Relaxed crystal structures

Cu2CdGeSe4 (Pmn21), relaxed in r2SCAN+rVV10:
{"group": "Pmn2_1", "cell": {"a": 8.063, "b": 6.851, "c": 6.592}, "sites": [["Cu", "4b", 0.2515, 0.1725, 0], ["Cd", "2a", 0, 0.655, 0.0041], ["Ge", "2a", 0, 0.3257, 0.5055], ["Se", "2a", 0, 0.2945, 0.1428], ["Se", "2a", 0, 0.662, 0.6022], ["Se", "4b", 0.234, 0.1535, 0.638]]}
